Relaxed structures: amorphous Si39Al30Y19Ta12 oxynitride with 20% N

A learned potential made each cell by melting and quenching, and set its density. DFT then relaxed only the atoms.

A cell of the glass (Al9N10O40Si12Ta4Y5), relaxed in r2SCAN:
80
Lattice="10.1484 0 0 0 10.1484 0 0 0 10.1484" pbc="T T T"
O 6.118 2.467 0.303
Ta 9.903 1.082 0.405
O 8.682 2.513 0.538
N 2.999 4.545 0.594
O 1.574 8.16 0.608
Si 1.357 4.03 0.666
Al 7.915 8.458 0.669
O 4.024 7.416 0.774
O 6.365 9.111 1.041
O 4.188 0.081 1.12
O 0.438 5.261 1.243
Y 3.737 2.4 1.261
N 1.317 2.515 1.467
Si 7.334 2.524 1.491
Al 3.682 5.866 1.708
O 8.918 7.934 2.054
N 0.207 0.233 2.175
Al 5.657 0.151 2.331
N 7.293 1.125 2.41
O 7.352 3.873 2.441
O 4.864 4.89 2.541
Y 2.775 8.869 2.531
O 2.68 6.616 2.916
Si 9.768 9.013 2.918
O 4.789 1.694 3.001
Al 1.011 1.639 3.109
Y 0.674 6.08 3.3
O 5.073 9.051 3.549
O 2.405 0.707 3.701
O 0.811 8.225 3.671
Ta 6.241 4.855 3.783
Al 8.255 1.193 3.893
O 9.745 2.214 4.213
O 8.764 9.605 4.159
Al 3.74 1.661 4.405
O 6.021 6.693 4.421
O 2.817 3.16 4.534
Si 5.499 8.183 4.896
N 5.722 3.71 5.073
O 1.399 5.236 5.201
O 8.502 4.784 5.294
O 7.531 1.882 5.402
O 8.961 7.328 5.459
Al 8.933 3.07 5.643
O 6.812 8.896 5.64
Si 8.428 8.866 5.645
Si 2.345 4.017 5.818
N 4.727 1.182 5.942
Si 6 2.34 6.017
N 4.175 8.281 6.001
Si 8.708 5.994 6.419
Y 2.094 6.904 6.697
O 9.229 9.76 6.68
O 1.568 2.932 6.781
O 2.172 10.078 6.779
N 3.386 4.832 6.892
Ta 3.967 9.853 7.06
O 9.269 2.982 7.315
O 7.358 6.295 7.28
O 9.969 5.855 7.392
O 6.331 2.689 7.605
Al 0.575 9.872 7.641
Si 0.539 2.762 8.037
O 0.807 8.216 8.082
O 5.289 0.55 8.706
Ta 3.79 4.912 8.734
Si 6.675 6.779 8.68
O 5.955 8.195 8.695
N 0.619 1.215 8.789
N 2.546 6.433 8.838
Si 5.547 2.143 8.905
O 3.509 8.999 8.948
O 5.543 5.608 9.019
O 4.097 2.875 9.056
O 0.847 3.893 9.22
Y 0.126 6.635 9.437
O 7.933 6.962 9.777
Si 2.825 7.776 9.807
Al 5.108 9.267 9.911
O 8.913 9.714 10.085

A cell of the glass (Al9N10O39Si12Ta3Y6), relaxed in r2SCAN:
79
Lattice="10.1208 0 0 0 10.1208 0 0 0 10.1208" pbc="T T T"
O 6.209 1.164 0.103
Al 2.014 8.528 0.114
N 7.881 3.673 0.257
O 1.385 6.925 0.33
Y 2.477 2.297 0.514
N 8.629 7.523 0.789
O 6.272 8.94 0.845
N 1.516 10.046 1.11
Al 5.074 7.567 1.293
O 3.573 8.605 1.268
Al 9.97 0.727 1.405
Al 0.042 6.667 1.443
N 5.145 3.583 1.458
N 9.783 4.754 1.549
N 2.496 4.267 1.669
Si 7.724 8.611 1.77
Si 8.073 4.178 1.881
O 3.729 1.14 2.076
Si 2.872 9.893 2.134
O 8.652 9.885 2.137
O 0.541 2.366 2.265
Si 4.022 4.646 2.333
Si 1.02 4.014 2.443
O 7.355 5.467 2.477
N 4.732 6.194 2.481
O 7.831 3.015 2.994
O 0.425 7.082 3.124
N 6.731 7.928 3.053
Si 6.232 6.29 3.321
Y 5.34 2.136 3.42
O 2.527 9.605 3.716
O 6.08 0.281 3.756
O 4 4.028 3.896
N 0.982 4.385 4.146
Y 9.383 2.826 4.456
Si 6.435 9.004 4.453
O 0.378 0.844 4.693
O 2.808 1.926 4.837
Si 1.976 0.517 4.85
Al 2.558 3.763 4.926
O 6.259 5.84 4.857
Ta 0.457 6.738 4.963
O 7.83 8.965 5.264
O 5.206 8.529 5.391
O 8.127 1.429 5.547
O 9.008 6.106 5.639
O 0.326 8.559 5.639
Al 9.158 10.013 5.592
O 5.607 2.261 5.975
O 7.787 3.834 6.118
Al 7.407 5.563 6.098
O 1.835 6.493 6.245
O 2.367 10.074 6.364
Si 7.154 2.362 6.466
O 2.605 3.797 6.712
Y 3.909 8.314 7.012
Y 3.762 1.962 7.085
O 9.767 0.323 7.272
Al 0.851 9.116 7.343
O 6.853 6.425 7.649
O 7.406 1.951 8.006
O 4.034 6.328 8.011
O 9.768 8.037 8.134
Y 1.782 5.389 8.196
O 2.149 8.726 8.496
O 4.934 9.543 8.545
Al 8.638 0.753 8.574
O 5.665 4.342 8.578
Si 5.502 5.941 8.576
O 7.582 9.427 8.837
N 9.401 5.539 8.886
Ta 8.448 7.156 8.979
O 4.037 2.378 9.147
O 0.845 3.571 9.43
Si 6.161 9.821 9.535
Si 9.517 4.197 9.92
O 9.498 1.215 9.959
Ta 5.946 3.033 9.985
O 5.737 6.715 9.959

A cell of the glass (Al9N10O40Si12Ta4Y5), relaxed in r2SCAN:
80
Lattice="10.1484 0 0 0 10.1484 0 0 0 10.1484" pbc="T T T"
Si 9.115 7.163 0.086
O 5.157 10.036 0.219
Ta 6.884 9.113 0.347
O 9.181 8.782 0.357
Ta 4.214 1.5 0.548
O 0.633 3.988 0.475
Al 9.886 2.471 0.801
Si 2.231 4.266 0.784
Y 0.91 9.715 0.784
O 8.211 2.649 1.07
O 2.277 8.046 1.089
O 3.118 3.045 1.289
O 5.126 7.43 1.283
O 9.207 6.33 1.519
O 2.051 5.47 1.929
O 0.656 1.527 2.002
O 5.508 1.873 2.071
Y 6.831 6.362 2.149
Ta 3.468 7.05 2.059
N 7.084 9.046 2.207
O 3.333 0.759 2.284
Al 7.188 2.508 2.415
Al 0.369 5.788 2.627
O 4.791 5.354 2.793
Al 1.783 0.987 3.222
O 7.25 4.125 3.19
O 1.115 9.544 3.412
Si 4.404 1.336 3.466
O 7.64 1.265 3.619
O 9.814 4.51 3.569
Si 6.848 9.922 3.627
O 0.672 7.021 3.783
N 3.304 7.873 3.75
Si 4.479 4.463 4.119
N 5.285 0.118 4.241
O 4.797 2.841 4.188
Si 1.657 8.207 4.18
Si 8.376 4.667 4.257
O 7.916 6.261 4.406
O 2.897 1.357 4.529
O 2.923 4.623 4.547
O 7.578 9.188 4.914
O 5.463 4.961 5.345
O 8.37 3.751 5.634
Al 7.757 7.577 5.64
Y 4.363 8.636 5.691
O 1.724 8.353 5.832
Y 7.8 1.309 5.902
Al 2.644 5.197 6.141
Y 3.965 1.887 6.376
O 3.742 6.557 6.397
Si 5.24 5.943 6.636
N 6.277 7.293 6.696
O 9.154 7.909 6.659
O 9.601 1.075 6.901
O 5.934 1.194 6.969
O 1.268 5.826 6.993
O 3.441 3.897 7.106
Si 8.614 3.979 7.312
O 3.652 9.931 7.318
Ta 0.617 7.613 7.405
O 1.879 1.533 7.604
O 8.19 5.465 7.649
N 0.034 3.605 7.847
O 7.624 2.839 7.863
Si 0.272 1.927 7.981
N 5.386 5.281 8.203
Si 2.422 0.134 8.27
Al 6.874 6.363 8.357
O 1.3 9.13 8.45
Al 6.456 1.756 8.575
Si 4.146 4.197 8.621
Al 0.928 4.976 8.744
N 0.13 6.657 9.107
N 4.815 2.634 9.19
O 7.342 0.439 9.389
N 2.747 4.798 9.422
O 0.117 1.431 9.54
O 2.718 0.54 9.818
N 7.379 7.15 9.93

A cell of the glass (Al9N10O39Si12Ta3Y6), relaxed in r2SCAN:
79
Lattice="10.1208 0 0 0 10.1208 0 0 0 10.1208" pbc="T T T"
O 1.564 6.363 0.115
O 7.037 2.166 0.236
O 8.312 9.621 0.444
Al 6.788 0.447 0.586
Y 4.776 3.416 0.721
O 4.852 5.713 0.743
O 0.461 8.76 0.823
O 2.686 3.818 1.059
O 9.6 1.748 1.158
Si 1.519 7.553 1.251
O 2.997 8.252 1.275
Al 9.654 0.009 1.505
Ta 1.236 4.814 1.512
N 7.405 5.967 1.511
Si 5.792 6.148 2.015
O 6.066 0.445 2.166
O 9.732 4.159 2.41
O 5.353 7.658 2.387
N 1.291 6.576 2.584
Al 8.193 4.947 2.834
Al 3.854 8.408 2.812
O 3.618 0 3.141
O 9.898 0.041 3.201
Si 4.981 0.907 3.249
N 4.623 2.601 3.185
O 7.361 3.288 3.159
O 5.516 5.084 3.228
O 2.132 4.406 3.505
Y 9.535 2.253 3.581
Si 5.903 3.595 3.878
Al 2.943 2.961 4.063
O 1.603 1.793 4.304
Al 2.131 6.061 4.283
O 3.065 7.79 4.259
N 8.192 5.586 4.5
Y 1.448 9.755 4.55
O 5.488 0.607 4.748
O 9.904 3.602 5.335
Si 9.527 5.216 5.435
O 0.739 6.151 5.465
N 6.024 3.649 5.588
N 3.517 5.716 5.616
O 3.383 2.83 5.799
Al 7.099 5.206 5.946
O 10.025 0.431 6.059
O 7.469 0.72 6.249
Si 5.887 0.334 6.282
Ta 4.062 7.511 6.25
O 2.525 8.906 6.434
O 6.176 6.554 6.513
Si 4.814 2.975 6.627
Y 1.178 2.497 6.702
N 5.527 8.889 6.764
O 8.803 5.386 6.945
Si 8.794 0.477 7.134
Si 3.348 5.166 7.222
N 5.07 1.41 7.356
Al 6.864 7.884 7.505
O 1.905 4.463 7.567
O 4.482 4.093 7.799
O 8.383 9.049 7.85
O 1.784 0.916 7.911
Si 2.03 9.48 7.907
N 3.546 6.732 7.953
N 9.113 1.754 8.256
Y 0.525 5.987 8.266
O 0.813 8.501 8.408
Si 4.529 0.641 8.831
O 3.432 9.462 8.794
O 6.63 7.072 9.124
O 7.712 4.513 9.389
Al 9.365 8.622 9.41
O 5.705 9.815 9.539
O 9.049 6.88 9.568
Ta 8.801 2.822 9.778
Y 4.516 7.667 9.757
O 4.078 1.734 9.875
O 0.145 4.19 9.943
Si 7.672 6.04 9.943

A cell of the glass (Al10N10O41Si11Ta4Y6), relaxed in r2SCAN:
82
Lattice="10.2212 0 0 0 10.2212 0 0 0 10.2212" pbc="T T T"
O 1.93 2.925 0.036
Si 5.445 2.969 0.002
Si 1.436 9.13 0.037
O 4.9 1.481 0.244
O 0.506 8.008 0.826
O 7.627 0.777 1.02
O 8.674 4.94 1.154
Ta 6.777 9.396 1.225
O 2.381 9.963 1.169
O 5.672 6.303 1.29
O 6.009 3.655 1.415
Al 4.027 0.686 1.508
N 8.159 8.135 1.487
Y 8.929 2.431 1.833
Al 2.107 2.967 1.78
O 2.513 4.799 1.793
Si 9.698 8.127 2.198
N 5.038 9.562 2.227
O 0.856 1.778 2.294
Si 5.986 5.055 2.285
O 3.46 2.069 2.531
Si 8.922 5.369 2.684
Al 1.452 0.151 2.77
O 3.35 7.237 2.777
Si 3.153 5.644 3.082
O 9.963 4.156 3.167
N 9.788 6.731 3.21
N 0.098 9.296 3.237
O 4.656 4.914 3.287
Si 4.152 8.617 3.34
N 7.3 5.201 3.398
O 7.781 2.139 3.616
O 2.828 9.661 3.801
N 2.249 5.166 4.415
N 5.139 8.239 4.628
Y 4.241 2.783 4.652
Al 0.33 4.888 4.703
Ta 0.001 8.113 4.944
Si 7.362 4.884 5.096
O 4.457 0.846 5.4
O 2.219 1.744 5.39
Ta 7.983 2.086 5.434
O 8.813 4.193 5.379
O 9.916 1.732 5.46
Al 2.768 0.005 5.589
O 6.964 0.547 5.581
O 6.441 3.558 5.605
N 8.686 8.676 5.693
O 10.205 6.282 5.885
Ta 5.506 9.455 5.96
Si 2.582 5.054 6.086
O 7.05 6.048 6.188
N 1.236 9.085 6.192
Si 0.989 2.342 6.262
N 1.119 4.049 6.404
O 3.944 4.225 6.396
Al 7.764 7.59 6.876
O 3.703 9.267 6.853
O 2.611 6.399 6.98
O 6.347 8.486 7.304
Al 10.168 5.184 7.363
Al 2.439 8.13 7.358
O 8.336 1.744 7.452
Y 9.596 9.968 7.456
O 0.972 1.659 7.728
Y 5.702 4.829 7.826
O 8.675 4.605 8.082
O 8.92 7.926 8.192
Al 8.333 2.985 8.665
O 0.671 5.682 8.892
O 6.647 3.114 9.124
O 2.181 8.356 9.087
O 6.839 6.2 9.156
O 4.322 6.479 9.177
Al 0.794 1.861 9.468
O 4.376 3.916 9.463
O 0.497 0.093 9.661
Y 2.588 5.207 9.735
Y 8.978 6.482 9.8
O 9.468 2.532 9.888
Si 5.644 6.933 9.965
O 5.908 8.533 9.99

A cell of the glass (Al8N10O40Si12Ta4Y6), relaxed in r2SCAN:
80
Lattice="10.1849 0 0 0 10.1849 0 0 0 10.1849" pbc="T T T"
O 5.908 5.115 0.064
Si 1.308 1.833 0.202
O 4.897 7.631 0.198
N 1.079 3.527 0.29
O 8.518 4.895 0.361
O 1.092 6.183 0.426
Si 5.663 9.004 0.428
O 9.981 1.171 0.542
Si 7.256 5.92 0.56
Y 4.696 3.106 0.73
O 1.967 8.938 0.783
O 6.752 2.008 0.984
Y 8.806 2.924 1.224
O 4.628 10.028 1.184
O 2.486 1.548 1.309
Al 0.977 7.619 1.476
N 7.08 9.203 1.516
O 9.465 8.112 1.721
Al 2.943 10.106 1.803
N 7.111 6.504 2.15
Si 7.953 7.961 2.372
Ta 6.528 0.757 2.481
O 3.619 4.112 2.508
O 4.914 1.82 2.849
Y 1.669 4.352 3.014
O 9.893 3.257 3.139
O 1.665 7.173 3.064
N 8.047 1.361 3.315
N 2.274 9.875 3.521
O 5.951 4.206 3.837
Al 6.682 5.759 3.785
O 5.675 9.63 3.823
O 7.924 8.16 4.027
Si 9.255 2.147 4.199
Ta 4.541 3.029 4.237
Si 1.755 8.371 4.211
O 2.501 2.491 4.293
O 8.369 5.477 4.292
Si 1.891 0.975 4.607
O 0.271 1.153 4.622
O 0.342 8.473 4.98
N 5.797 6.687 5.207
Ta 6.08 8.603 5.274
O 0.939 4.811 5.394
O 2.866 8.08 5.403
Al 8.951 8.156 5.531
N 8.704 2.955 5.608
N 5.092 2.148 5.802
Ta 9.253 4.906 5.755
O 3.638 4.981 5.814
N 2.355 0.517 6.244
O 7.607 9.138 6.305
Si 4.993 5.777 6.456
O 4.82 9.355 6.548
O 9.08 6.701 6.608
Si 3.141 9.181 6.591
Al 2.137 4.606 6.713
O 5.783 4.523 7.099
O 0.471 2.339 7.229
Si 9.066 2.642 7.255
Al 4.675 3.164 7.268
O 2.818 3.056 7.356
Si 1.901 1.631 7.495
Y 6.2 0.829 7.612
O 8.961 4.266 7.674
O 4.57 6.628 7.759
O 2.71 8.652 8.023
O 8.243 1.553 8.109
O 1.416 5.269 8.206
O 5.041 2.298 8.749
Y 9.494 6.302 8.837
N 1.827 0.936 9.012
O 0.034 8.506 9.063
Al 1.637 9.276 9.21
O 6.376 9.668 9.293
Al 4.687 6.183 9.45
O 7.709 7.152 9.743
Si 1.791 4.897 9.8
O 3.419 4.959 9.853
Y 8.612 9.636 9.941
